Relaxed structures from a DFT study of interstitial Co in GaN (P63mc)

They can include metastable forms and reference structures, such as a clean host or a free molecule. Learned potentials proposed many of the starting structures, and made any amorphous part.

A periodic cell (CoGa150N150, charge +1, net moment 2 μB), relaxed in DD-r2SCAN (18.4% exact exchange):
301
Lattice="15.8551 0 0 -7.9275 13.7309 0 0 0 15.4707" pbc="T T T"
Ga -0.001 1.828 0.003
Ga 3.17 1.828 0.003
Ga 6.341 1.83 0.001
Ga 9.512 1.832 0
Ga 12.684 1.83 0.001
Ga -1.588 4.573 0.007
Ga 1.585 4.565 0.016
Ga 4.758 4.573 0.007
Ga 7.928 4.576 0
Ga 11.097 4.576 0
Ga -3.176 7.323 0.007
Ga -0.007 7.32 0.014
Ga 3.177 7.32 0.014
Ga 6.346 7.323 0.007
Ga 9.512 7.324 0.001
Ga -4.76 10.071 0.003
Ga -1.597 10.076 0.016
Ga 1.585 10.076 0.014
Ga 4.767 10.076 0.016
Ga 7.93 10.071 0.003
Ga -6.343 12.816 0.001
Ga -3.174 12.817 0.003
Ga -0.003 12.819 0.007
Ga 3.172 12.819 0.007
Ga 6.344 12.817 0.003
N 0 1.83 1.945
N 3.17 1.83 1.945
N 6.34 1.83 1.943
N 9.512 1.831 1.942
N 12.684 1.83 1.943
N -1.586 4.577 1.949
N 4.755 4.577 1.949
N 7.927 4.577 1.942
N 11.097 4.577 1.942
N -3.172 7.324 1.949
N 6.341 7.324 1.949
N 9.512 7.324 1.943
N -4.758 10.07 1.945
N 7.927 10.07 1.945
N -6.343 12.816 1.945
N -3.172 12.816 1.945
N -0.001 12.815 1.949
N 3.171 12.815 1.949
N 6.342 12.816 1.945
N 1.585 4.576 1.954
N -0.001 7.323 1.954
N 3.171 7.323 1.954
N -1.587 10.07 1.954
N 1.585 10.07 1.954
N 4.757 10.07 1.954
Ga 1.585 0.914 2.579
Ga 4.755 0.915 2.578
Ga 7.927 0.918 2.576
Ga 11.098 0.918 2.576
Ga 14.269 0.915 2.578
Ga -0.001 3.658 2.581
Ga 3.171 3.658 2.581
Ga 6.344 3.66 2.576
Ga 9.512 3.662 2.576
Ga 12.681 3.66 2.576
Ga -1.588 6.407 2.583
Ga 1.585 6.406 2.587
Ga 4.758 6.407 2.583
Ga 7.929 6.406 2.576
Ga 11.096 6.406 2.576
Ga -3.175 9.155 2.581
Ga -0.002 9.155 2.587
Ga 3.171 9.155 2.587
Ga 6.345 9.155 2.581
Ga 9.512 9.154 2.578
Ga -4.758 11.901 2.579
Ga -1.589 11.902 2.581
Ga 1.585 11.903 2.583
Ga 4.758 11.902 2.581
Ga 7.928 11.901 2.579
N 1.585 0.915 4.524
N 4.755 0.915 4.522
N 7.927 0.918 4.519
N 11.098 0.918 4.519
N 14.27 0.915 4.522
N 0.001 3.66 4.524
N 3.169 3.66 4.524
N 6.344 3.66 4.519
N 9.512 3.662 4.52
N 12.681 3.66 4.519
N -1.587 6.407 4.529
N 1.585 6.408 4.534
N 4.757 6.407 4.529
N 7.929 6.406 4.519
N 11.095 6.406 4.519
N -3.173 9.156 4.524
N 0 9.154 4.534
N 3.17 9.154 4.534
N 6.342 9.156 4.524
N 9.512 9.155 4.522
N -4.758 11.9 4.524
N -1.589 11.9 4.524
N 1.585 11.901 4.529
N 4.758 11.9 4.524
N 7.927 11.9 4.524
Ga -1.588 4.569 5.147
Ga 4.758 4.569 5.147
Ga -3.179 7.325 5.147
Ga 6.349 7.325 5.147
Ga -0.006 12.821 5.147
Ga 3.176 12.821 5.147
Ga 0 1.828 5.156
Ga 3.17 1.828 5.156
Ga 6.341 1.83 5.152
Ga 9.512 1.832 5.152
Ga 12.684 1.83 5.152
Ga 1.585 4.574 5.158
Ga 7.928 4.576 5.152
Ga 11.097 4.576 5.152
Ga -0.003 7.322 5.16
Ga 3.172 7.322 5.16
Ga 9.512 7.324 5.152
Ga -4.759 10.071 5.156
Ga -1.589 10.071 5.158
Ga 1.585 10.072 5.16
Ga 4.759 10.071 5.158
Ga 7.929 10.071 5.156
Ga -6.343 12.816 5.156
Ga -3.174 12.816 5.156
Ga 6.344 12.816 5.156
N 0 1.83 7.102
N 3.17 1.83 7.102
N 6.339 1.83 7.096
N 9.512 1.832 7.097
N 12.685 1.83 7.096
N -1.589 4.564 7.091
N 1.585 4.577 7.107
N 4.758 4.564 7.091
N 7.927 4.577 7.097
N 11.097 4.577 7.097
N -3.184 7.327 7.091
N -0.007 7.319 7.117
N 3.177 7.319 7.117
N 6.354 7.327 7.091
N 9.512 7.326 7.096
N -4.758 10.071 7.102
N -1.587 10.07 7.107
N 1.585 10.077 7.117
N 4.756 10.07 7.107
N 7.927 10.071 7.102
N -6.343 12.816 7.101
N -3.173 12.815 7.102
N -0.01 12.824 7.091
N 3.18 12.824 7.091
N 6.343 12.815 7.102
Ga 1.585 0.914 7.733
Ga 4.755 0.915 7.732
Ga 7.925 0.923 7.728
Ga 11.1 0.923 7.728
Ga 14.269 0.915 7.732
Ga -0.002 3.657 7.732
Ga 3.172 3.657 7.732
Ga 6.347 3.656 7.728
Ga 9.512 3.662 7.73
Ga 12.678 3.656 7.728
Ga -1.615 6.391 7.69
Ga 1.585 6.403 7.731
Ga 4.785 6.391 7.69
Ga 7.934 6.406 7.728
Ga 11.09 6.406 7.728
Ga -3.176 9.155 7.732
Ga -0.005 9.156 7.731
Ga 3.175 9.156 7.731
Ga 6.346 9.155 7.732
Ga 9.512 9.154 7.732
Ga -4.759 11.901 7.733
Ga -1.589 11.904 7.732
Ga 1.585 11.933 7.69
Ga 4.759 11.904 7.732
Ga 7.928 11.901 7.733
N -1.672 6.358 9.639
N 4.842 6.358 9.639
N 1.585 11.999 9.639
N 1.585 0.915 9.679
N 4.756 0.916 9.678
N 7.924 0.931 9.674
N 11.101 0.931 9.674
N 14.269 0.916 9.678
N -0.004 3.662 9.681
N 3.173 3.662 9.681
N 6.353 3.651 9.674
N 9.512 3.662 9.675
N 12.671 3.651 9.674
N 1.585 6.407 9.697
N 7.942 6.403 9.674
N 11.083 6.403 9.674
N -3.173 9.151 9.681
N -0.001 9.154 9.697
N 3.171 9.154 9.697
N 6.343 9.151 9.681
N 9.512 9.154 9.678
N -4.758 11.9 9.679
N -1.585 11.903 9.681
N 4.754 11.903 9.681
N 7.927 11.9 9.679
Ga -0.15 7.237 10.221
Ga 3.32 7.237 10.221
Ga 1.585 10.242 10.221
Ga 0 1.825 10.313
Ga 3.17 1.825 10.313
Ga 6.34 1.83 10.313
Ga 9.512 1.837 10.311
Ga 12.685 1.83 10.313
Ga -1.606 4.539 10.315
Ga 4.776 4.539 10.315
Ga 1.585 4.562 10.322
Ga 7.932 4.574 10.311
Ga 11.093 4.574 10.311
Ga -3.214 7.325 10.315
Ga 6.384 7.325 10.315
Ga 9.512 7.325 10.313
Ga -4.762 10.073 10.313
Ga -1.599 10.077 10.322
Ga 4.769 10.077 10.322
Ga 7.931 10.073 10.313
Ga -6.343 12.816 10.314
Ga -3.177 12.818 10.313
Ga 6.347 12.818 10.313
Ga -0.023 12.852 10.315
Ga 3.193 12.852 10.315
Co 1.585 8.239 11.232
N -0.001 1.827 12.257
N 3.171 1.827 12.257
N 6.34 1.83 12.258
N 9.512 1.831 12.256
N 12.684 1.83 12.258
N -1.589 4.572 12.257
N 1.585 4.556 12.264
N 4.759 4.572 12.257
N 7.927 4.577 12.256
N 11.098 4.577 12.256
N -3.177 7.323 12.257
N -0.024 7.31 12.267
N 3.194 7.31 12.267
N 6.347 7.323 12.257
N 9.512 7.324 12.258
N -4.76 10.071 12.257
N -1.604 10.08 12.264
N 1.585 10.097 12.267
N 4.774 10.08 12.264
N 7.93 10.071 12.257
N -6.343 12.816 12.257
N -3.175 12.818 12.257
N -0.003 12.82 12.257
N 3.173 12.82 12.257
N 6.344 12.818 12.257
Ga 1.585 0.913 12.894
Ga 4.755 0.915 12.894
Ga 7.926 0.922 12.896
Ga 11.098 0.922 12.896
Ga 14.269 0.915 12.894
Ga -0.008 3.649 12.899
Ga 3.178 3.649 12.899
Ga 6.347 3.658 12.896
Ga 9.512 3.662 12.892
Ga 12.678 3.658 12.896
Ga 1.585 6.346 12.942
Ga -1.609 6.394 12.904
Ga 4.779 6.394 12.904
Ga 7.933 6.405 12.896
Ga 11.092 6.405 12.896
Ga -3.186 9.154 12.899
Ga -0.054 9.185 12.942
Ga 3.223 9.185 12.942
Ga 6.356 9.154 12.899
Ga 9.512 9.155 12.894
Ga -4.759 11.901 12.894
Ga -1.593 11.913 12.899
Ga 1.585 11.927 12.904
Ga 4.763 11.913 12.899
Ga 7.929 11.901 12.894
N 1.585 0.916 14.837
N 4.756 0.915 14.837
N 7.927 0.916 14.837
N 11.098 0.916 14.837
N 14.269 0.915 14.837
N -0.002 3.661 14.84
N 3.171 3.661 14.84
N 6.342 3.661 14.837
N 9.512 3.662 14.834
N 12.683 3.661 14.837
N -1.589 6.406 14.842
N 4.758 6.406 14.842
N 7.927 6.408 14.837
N 11.098 6.408 14.837
N -3.172 9.153 14.84
N 6.342 9.153 14.84
N 9.512 9.154 14.837
N -4.757 11.9 14.837
N -1.586 11.901 14.84
N 1.585 11.903 14.842
N 4.756 11.901 14.84
N 7.927 11.9 14.837
N 1.585 6.404 14.86
N -0.004 9.156 14.86
N 3.174 9.156 14.86

A periodic cell (CoGa150N150, charge +2, net moment 3 μB), relaxed in r2SCAN:
301
Lattice="15.919 0 0 -7.9595 13.7863 0 0 0 15.5531" pbc="T T T"
Ga -0.02 1.849 0.011
Ga 6.386 1.849 0.011
Ga 9.557 1.843 -0.001
Ga 12.728 1.843 -0.001
Ga -1.6 4.599 -0.001
Ga 1.564 4.635 0
Ga 4.802 4.635 0
Ga 7.966 4.599 -0.001
Ga 11.143 4.596 0
Ga -3.186 7.345 -0.001
Ga 9.552 7.345 -0.001
Ga -0.002 7.352 0
Ga 6.368 7.352 0
Ga -4.776 10.088 0.011
Ga -1.572 10.067 0
Ga 7.938 10.067 0
Ga 0.047 12.871 0
Ga 3.183 12.869 0
Ga 6.32 12.871 0
Co 3.183 0 1.033
N 3.183 1.809 1.95
N 9.556 1.841 1.951
N 12.729 1.841 1.951
N -0.027 1.854 1.962
N 6.393 1.854 1.962
N -1.597 4.599 1.951
N 1.59 4.591 1.951
N 4.776 4.591 1.951
N 7.963 4.599 1.951
N 11.143 4.596 1.952
N -3.184 7.347 1.951
N 9.55 7.347 1.951
N -0.002 7.352 1.953
N 3.183 7.352 1.95
N 6.368 7.352 1.953
N -4.776 10.079 1.962
N -1.597 10.112 1.951
N 1.59 10.111 1.95
N 4.776 10.111 1.95
N 7.964 10.112 1.951
N -6.343 12.882 1.95
N -3.21 12.882 1.95
N -0.004 12.871 1.951
N 3.183 12.869 1.953
N 6.371 12.871 1.951
Ga 7.985 0.921 2.605
Ga 11.143 0.92 2.596
Ga 14.3 0.921 2.605
Ga -0.016 3.698 2.605
Ga 3.183 3.705 2.599
Ga 6.382 3.698 2.605
Ga 9.555 3.679 2.596
Ga 12.73 3.679 2.596
Ga -1.593 6.433 2.596
Ga 1.592 6.441 2.597
Ga 4.774 6.441 2.597
Ga 7.959 6.433 2.596
Ga 11.143 6.429 2.596
Ga -3.173 9.167 2.605
Ga 0.006 9.188 2.597
Ga 3.183 9.191 2.592
Ga 6.36 9.188 2.597
Ga 9.539 9.167 2.605
Ga -1.568 11.934 2.599
Ga 1.597 11.944 2.597
Ga 4.769 11.944 2.597
Ga 7.934 11.934 2.599
Ga 1.494 0.975 2.692
Ga 4.872 0.975 2.692
Ga -4.776 11.836 2.692
N 11.143 0.919 4.545
N 3.183 3.669 4.541
N 9.551 3.676 4.547
N 12.735 3.676 4.547
N -1.592 6.434 4.545
N 1.592 6.432 4.545
N 4.775 6.432 4.545
N 7.959 6.434 4.545
N 11.143 6.434 4.547
N -0.002 9.192 4.545
N 3.183 9.191 4.542
N 6.368 9.192 4.545
N 1.589 11.949 4.545
N 4.777 11.949 4.545
N -1.599 11.952 4.541
N 7.965 11.952 4.541
N 1.584 0.923 4.593
N 4.782 0.923 4.593
N 7.96 0.92 4.552
N 14.326 0.92 4.552
N -0.002 3.677 4.552
N 6.368 3.677 4.552
N -3.184 9.19 4.552
N 9.551 9.19 4.552
N -4.776 11.94 4.593
Ga 3.183 1.849 5.219
Ga 9.557 1.841 5.191
Ga 12.729 1.841 5.191
Ga -0.023 1.851 5.219
Ga 6.39 1.851 5.219
Ga -1.598 4.599 5.191
Ga 1.588 4.599 5.192
Ga 4.778 4.599 5.192
Ga 7.964 4.599 5.191
Ga 11.143 4.596 5.189
Ga -3.184 7.346 5.191
Ga 9.55 7.346 5.191
Ga -0.002 7.352 5.186
Ga 3.183 7.355 5.185
Ga 6.368 7.352 5.186
Ga -4.776 10.084 5.219
Ga -1.591 10.106 5.192
Ga 1.593 10.109 5.185
Ga 4.773 10.109 5.185
Ga 7.957 10.106 5.192
Ga -6.378 12.862 5.219
Ga -3.175 12.862 5.219
Ga 0.004 12.868 5.192
Ga 3.183 12.868 5.186
Ga 6.362 12.868 5.192
N 9.551 1.839 7.14
N 12.734 1.839 7.14
N -1.593 4.596 7.14
N 1.592 4.594 7.141
N 4.774 4.594 7.141
N 7.96 4.596 7.14
N 11.143 4.596 7.139
N -3.185 7.352 7.14
N -0.002 7.352 7.136
N 3.183 7.353 7.134
N 6.368 7.352 7.136
N 9.551 7.352 7.14
N -1.593 10.112 7.141
N 1.592 10.11 7.134
N 4.775 10.11 7.134
N 7.96 10.112 7.141
N -0.003 12.867 7.141
N 3.183 12.868 7.136
N 6.369 12.867 7.141
N -0.003 1.84 7.157
N 3.183 1.839 7.159
N 6.369 1.84 7.157
N -4.776 10.107 7.157
N -6.369 12.867 7.159
N -3.184 12.867 7.159
Ga 1.588 0.921 7.794
Ga 4.778 0.921 7.794
Ga 7.966 0.919 7.784
Ga 11.143 0.919 7.779
Ga 14.32 0.919 7.784
Ga -0.004 3.682 7.784
Ga 3.183 3.683 7.788
Ga 6.37 3.682 7.784
Ga 9.552 3.677 7.78
Ga 12.733 3.677 7.78
Ga -1.593 6.434 7.779
Ga 1.592 6.437 7.774
Ga 4.775 6.437 7.774
Ga 7.959 6.434 7.779
Ga 11.143 6.432 7.78
Ga -3.181 9.185 7.784
Ga 0.003 9.189 7.774
Ga 3.183 9.191 7.774
Ga 6.364 9.189 7.774
Ga 9.547 9.185 7.784
Ga -4.776 11.944 7.794
Ga -1.587 11.945 7.788
Ga 1.594 11.946 7.774
Ga 4.772 11.946 7.774
Ga 7.953 11.945 7.788
N 1.591 0.919 9.749
N 4.775 0.919 9.749
N 7.96 0.921 9.735
N 11.143 0.92 9.731
N 14.325 0.921 9.735
N -0.003 3.677 9.735
N 3.183 3.679 9.741
N 6.369 3.677 9.735
N 9.551 3.677 9.732
N 12.734 3.677 9.732
N -1.593 6.433 9.731
N 1.591 6.437 9.725
N 4.775 6.437 9.725
N 7.959 6.433 9.731
N 11.143 6.433 9.732
N -3.185 9.189 9.735
N 0.002 9.189 9.725
N 3.183 9.191 9.726
N 6.364 9.189 9.725
N 9.552 9.189 9.735
N -4.776 11.948 9.749
N -1.59 11.947 9.741
N 1.594 11.947 9.725
N 4.772 11.947 9.725
N 7.956 11.947 9.741
Ga -0.007 1.842 10.37
Ga 3.183 1.844 10.37
Ga 6.373 1.842 10.37
Ga 9.554 1.841 10.369
Ga 12.731 1.841 10.369
Ga -1.597 4.597 10.369
Ga 1.584 4.604 10.359
Ga 4.782 4.604 10.359
Ga 7.963 4.597 10.369
Ga 11.143 4.596 10.369
Ga -3.185 7.348 10.369
Ga 9.551 7.348 10.369
Ga -0.001 7.352 10.363
Ga 3.183 7.355 10.363
Ga 6.367 7.352 10.363
Ga -4.776 10.103 10.37
Ga -1.589 10.1 10.359
Ga 1.593 10.109 10.363
Ga 4.773 10.109 10.363
Ga 7.955 10.1 10.359
Ga -6.373 12.865 10.37
Ga -3.18 12.865 10.37
Ga 0.01 12.869 10.359
Ga 3.183 12.868 10.363
Ga 6.356 12.869 10.359
N -0.001 1.839 12.332
N 3.183 1.849 12.343
N 6.368 1.839 12.332
N 9.551 1.84 12.324
N 12.734 1.84 12.324
N -1.594 4.595 12.324
N 1.58 4.605 12.313
N 4.786 4.605 12.313
N 7.96 4.595 12.324
N 11.143 4.596 12.323
N -3.185 7.352 12.324
N -0.003 7.352 12.317
N 3.183 7.353 12.318
N 6.369 7.352 12.317
N 9.552 7.352 12.324
N -4.776 10.109 12.332
N -1.59 10.095 12.313
N 1.592 10.11 12.318
N 4.775 10.11 12.318
N 7.956 10.095 12.313
N -6.377 12.862 12.343
N -3.176 12.862 12.343
N 0.014 12.872 12.313
N 3.183 12.87 12.317
N 6.353 12.872 12.313
Ga 1.585 0.923 12.937
Ga 4.781 0.923 12.937
Ga 3.183 3.719 12.908
Ga -4.776 11.941 12.937
Ga -1.556 11.927 12.908
Ga 7.922 11.927 12.908
Ga 7.967 0.92 12.957
Ga 11.143 0.919 12.957
Ga 14.319 0.92 12.957
Ga -0.005 3.683 12.957
Ga 6.372 3.683 12.957
Ga 9.553 3.678 12.959
Ga 12.732 3.678 12.959
Ga -1.593 6.434 12.957
Ga 1.589 6.444 12.953
Ga 4.777 6.444 12.953
Ga 7.959 6.434 12.957
Ga 11.143 6.431 12.959
Ga -3.181 9.184 12.957
Ga 0.007 9.184 12.953
Ga 3.183 9.191 12.954
Ga 6.359 9.184 12.953
Ga 9.548 9.184 12.957
Ga 1.601 11.945 12.953
Ga 4.765 11.945 12.953
N 1.603 0.912 14.937
N 4.763 0.912 14.937
N 7.956 0.917 14.916
N 11.143 0.918 14.913
N 14.329 0.917 14.916
N 0.003 3.675 14.916
N 6.363 3.675 14.916
N 9.551 3.676 14.914
N 12.735 3.676 14.914
N 3.183 3.779 14.873
N -1.592 6.434 14.913
N 1.588 6.449 14.909
N 4.778 6.449 14.909
N 7.958 6.434 14.913
N 11.143 6.434 14.914
N -3.184 9.195 14.916
N 0.011 9.181 14.909
N 3.183 9.191 14.909
N 6.355 9.181 14.909
N 9.55 9.195 14.916
N -1.504 11.897 14.873
N 1.606 11.943 14.909
N 4.761 11.943 14.909
N 7.87 11.897 14.873
N -4.776 11.962 14.937
Ga 3.183 2.01 15.412
Ga -6.517 12.781 15.412
Ga -3.035 12.781 15.412
Ga 3.183 7.36 15.55
Ga 1.597 10.107 15.55
Ga 4.769 10.107 15.55

A periodic cell (CoGa150N150, charge +1, net moment 2 μB), relaxed in r2SCAN:
301
Lattice="15.919 0 0 -7.9595 13.7863 0 0 0 15.5531" pbc="T T T"
Ga -0.002 1.835 0.004
Ga 3.183 1.835 0.004
Ga 6.365 1.838 0.002
Ga 9.55 1.84 0.001
Ga 12.735 1.838 0.002
Ga -1.596 4.592 0.007
Ga 1.591 4.582 0.017
Ga 4.777 4.592 0.007
Ga 7.96 4.595 0.001
Ga 11.141 4.595 0.001
Ga -0.008 7.349 0.015
Ga 3.189 7.349 0.015
Ga -3.19 7.353 0.007
Ga 6.371 7.353 0.007
Ga 9.55 7.354 0.002
Ga -4.78 10.112 0.004
Ga -1.605 10.117 0.017
Ga 1.591 10.118 0.015
Ga 4.786 10.117 0.017
Ga 7.961 10.112 0.004
Ga -6.369 12.867 0.002
Ga -3.188 12.869 0.004
Ga -0.004 12.871 0.007
Ga 3.185 12.871 0.007
Ga 6.369 12.869 0.004
N -0.001 1.837 1.955
N 3.182 1.837 1.955
N 6.365 1.838 1.953
N 9.55 1.839 1.952
N 12.735 1.838 1.953
N -1.593 4.595 1.958
N 1.591 4.594 1.963
N 4.774 4.595 1.958
N 7.959 4.595 1.952
N 11.141 4.595 1.952
N -3.185 7.353 1.958
N -0.002 7.353 1.963
N 3.183 7.353 1.963
N 6.366 7.353 1.958
N 9.55 7.354 1.953
N -4.778 10.111 1.955
N -1.594 10.111 1.963
N 1.591 10.111 1.963
N 4.776 10.111 1.963
N 7.959 10.111 1.955
N -6.369 12.867 1.954
N -3.186 12.867 1.955
N -0.002 12.867 1.958
N 3.183 12.867 1.958
N 6.367 12.867 1.955
Ga 1.591 0.918 2.594
Ga 4.774 0.919 2.593
Ga 7.958 0.922 2.591
Ga 11.142 0.922 2.591
Ga 14.326 0.919 2.593
Ga -0.002 3.673 2.596
Ga 3.183 3.673 2.596
Ga 6.369 3.675 2.591
Ga 9.55 3.676 2.591
Ga 12.732 3.675 2.591
Ga -1.596 6.432 2.598
Ga 1.591 6.432 2.6
Ga 4.777 6.432 2.598
Ga 7.96 6.432 2.591
Ga 11.14 6.432 2.591
Ga -3.189 9.192 2.596
Ga -0.003 9.192 2.6
Ga 3.184 9.192 2.6
Ga 6.37 9.192 2.596
Ga 9.55 9.191 2.593
Ga -4.778 11.949 2.594
Ga 7.959 11.949 2.594
Ga -1.596 11.951 2.596
Ga 1.591 11.951 2.598
Ga 4.777 11.951 2.596
N 1.591 0.918 4.547
N 4.774 0.919 4.546
N 7.958 0.922 4.542
N 11.142 0.922 4.542
N 14.326 0.919 4.546
N 0 3.674 4.547
N 3.181 3.674 4.547
N 6.369 3.675 4.542
N 9.55 3.676 4.543
N 12.732 3.675 4.542
N 7.961 6.432 4.542
N 11.14 6.432 4.542
N -3.186 9.193 4.547
N 6.367 9.193 4.547
N 9.55 9.192 4.546
N -4.778 11.949 4.547
N -1.596 11.948 4.547
N 4.777 11.948 4.547
N 7.959 11.949 4.547
N -1.595 6.433 4.552
N 1.591 6.434 4.556
N 4.776 6.433 4.552
N -0.001 9.191 4.556
N 3.182 9.191 4.556
N 1.591 11.95 4.552
Ga -0.001 1.836 5.184
Ga 3.182 1.836 5.184
Ga 6.365 1.838 5.18
Ga 9.55 1.84 5.18
Ga 12.735 1.838 5.18
Ga -1.595 4.588 5.175
Ga 1.591 4.592 5.185
Ga 4.776 4.588 5.175
Ga 7.959 4.595 5.18
Ga 11.141 4.595 5.18
Ga -3.193 7.355 5.175
Ga -0.003 7.352 5.186
Ga 3.184 7.352 5.186
Ga 6.374 7.355 5.175
Ga 9.55 7.354 5.18
Ga -4.779 10.112 5.184
Ga -1.597 10.112 5.185
Ga 1.591 10.112 5.186
Ga 4.778 10.112 5.185
Ga 7.96 10.112 5.184
Ga -6.369 12.867 5.184
Ga -3.188 12.868 5.184
Ga -0.007 12.873 5.175
Ga 3.188 12.873 5.175
Ga 6.369 12.868 5.184
N -0.001 1.837 7.138
N 3.182 1.837 7.138
N 6.364 1.837 7.133
N 9.55 1.839 7.134
N 12.736 1.837 7.133
N -1.596 4.583 7.128
N 1.591 4.594 7.142
N 4.777 4.583 7.128
N 7.959 4.595 7.134
N 11.141 4.595 7.134
N -3.197 7.357 7.128
N 6.378 7.357 7.128
N 9.55 7.355 7.133
N -4.778 10.111 7.138
N -1.595 10.111 7.142
N 4.776 10.111 7.142
N 7.959 10.111 7.138
N -6.369 12.867 7.138
N -3.187 12.867 7.138
N -0.011 12.876 7.128
N 3.192 12.876 7.128
N 6.368 12.867 7.138
N -0.008 7.349 7.151
N 3.189 7.349 7.151
N 1.591 10.117 7.151
Ga -1.621 6.418 7.732
Ga 4.802 6.418 7.732
Ga 1.591 11.98 7.732
Ga 1.591 0.917 7.776
Ga 4.774 0.919 7.774
Ga 7.956 0.926 7.77
Ga 11.144 0.926 7.77
Ga 14.326 0.919 7.774
Ga -0.003 3.672 7.774
Ga 3.184 3.672 7.774
Ga 6.371 3.671 7.77
Ga 9.55 3.676 7.772
Ga 12.729 3.671 7.77
Ga 1.591 6.428 7.769
Ga 7.965 6.432 7.77
Ga 11.135 6.432 7.77
Ga -3.19 9.192 7.774
Ga -0.006 9.194 7.769
Ga 3.187 9.194 7.769
Ga 6.371 9.192 7.774
Ga 9.55 9.191 7.774
Ga -4.779 11.949 7.776
Ga 7.96 11.949 7.776
Ga -1.596 11.952 7.774
Ga 4.777 11.952 7.774
N 1.591 0.919 9.73
N 4.775 0.919 9.729
N 7.955 0.934 9.724
N 11.145 0.934 9.724
N 14.325 0.919 9.729
N -0.004 3.675 9.731
N 3.186 3.675 9.731
N 6.377 3.667 9.724
N 9.55 3.676 9.726
N 12.723 3.667 9.724
N -1.676 6.386 9.69
N 1.591 6.428 9.744
N 4.857 6.386 9.69
N 7.972 6.429 9.724
N 11.128 6.429 9.724
N -3.188 9.189 9.731
N -0.007 9.194 9.744
N 3.188 9.194 9.744
N 6.369 9.189 9.731
N 9.55 9.191 9.729
N -4.778 11.949 9.73
N 7.959 11.949 9.73
N -1.593 11.951 9.731
N 1.591 12.043 9.69
N 4.774 11.951 9.731
Ga -0.143 7.271 10.274
Ga 3.324 7.271 10.274
Ga 1.591 10.274 10.274
Ga -0.001 1.832 10.369
Ga 3.182 1.832 10.369
Ga 6.365 1.838 10.369
Ga 9.55 1.844 10.367
Ga 12.735 1.838 10.369
Ga -1.612 4.559 10.37
Ga 1.591 4.578 10.378
Ga 4.793 4.559 10.37
Ga 7.963 4.593 10.367
Ga 11.137 4.593 10.367
Ga -3.226 7.355 10.37
Ga 6.407 7.355 10.37
Ga 9.55 7.354 10.369
Ga -4.782 10.114 10.369
Ga -1.608 10.119 10.378
Ga 4.79 10.119 10.378
Ga 7.963 10.114 10.369
Ga -6.369 12.867 10.369
Ga -3.191 12.87 10.369
Ga -0.024 12.902 10.37
Ga 3.205 12.902 10.37
Ga 6.372 12.87 10.369
Co 1.591 8.272 11.327
N -0.002 1.834 12.321
N 3.183 1.834 12.321
N 6.365 1.838 12.322
N 9.55 1.839 12.32
N 12.735 1.838 12.322
N -1.596 4.59 12.321
N 1.591 4.573 12.328
N 4.777 4.59 12.321
N 7.959 4.595 12.32
N 11.142 4.595 12.32
N -0.026 7.339 12.333
N 3.207 7.339 12.333
N -3.191 7.353 12.321
N 6.372 7.353 12.321
N 9.55 7.354 12.322
N -4.781 10.112 12.321
N -1.612 10.121 12.328
N 1.591 10.138 12.333
N 4.794 10.121 12.328
N 7.962 10.112 12.321
N -6.369 12.867 12.322
N -3.188 12.87 12.321
N -0.004 12.872 12.321
N 3.185 12.872 12.321
N 6.369 12.87 12.321
Ga 1.591 0.917 12.963
Ga 4.774 0.919 12.963
Ga 7.958 0.927 12.965
Ga 11.143 0.927 12.965
Ga 14.326 0.919 12.963
Ga -0.009 3.663 12.968
Ga 3.19 3.663 12.968
Ga 6.372 3.672 12.965
Ga 9.55 3.676 12.961
Ga 12.728 3.672 12.965
Ga -1.618 6.419 12.974
Ga 1.591 6.369 13.014
Ga 4.799 6.419 12.974
Ga 7.965 6.431 12.965
Ga 11.135 6.431 12.965
Ga -3.201 9.191 12.968
Ga -0.057 9.223 13.014
Ga 3.238 9.223 13.014
Ga 6.382 9.191 12.968
Ga 9.55 9.192 12.963
Ga -4.779 11.95 12.963
Ga 7.96 11.95 12.963
Ga -1.601 11.962 12.968
Ga 1.591 11.977 12.974
Ga 4.782 11.962 12.968
N 1.591 0.919 14.915
N 4.774 0.919 14.915
N 7.958 0.92 14.915
N 11.142 0.92 14.915
N 14.326 0.919 14.915
N -0.002 3.676 14.919
N 3.184 3.676 14.919
N 6.367 3.676 14.915
N 9.55 3.676 14.912
N 12.733 3.676 14.915
N -1.596 6.432 14.92
N 1.591 6.429 14.94
N 4.777 6.432 14.92
N 7.959 6.433 14.915
N 11.141 6.433 14.915
N -3.186 9.19 14.919
N -0.005 9.193 14.94
N 3.186 9.193 14.94
N 6.367 9.19 14.919
N 9.55 9.191 14.915
N -4.777 11.948 14.915
N -1.593 11.949 14.919
N 4.774 11.949 14.919
N 7.958 11.948 14.915
N 1.591 11.952 14.92
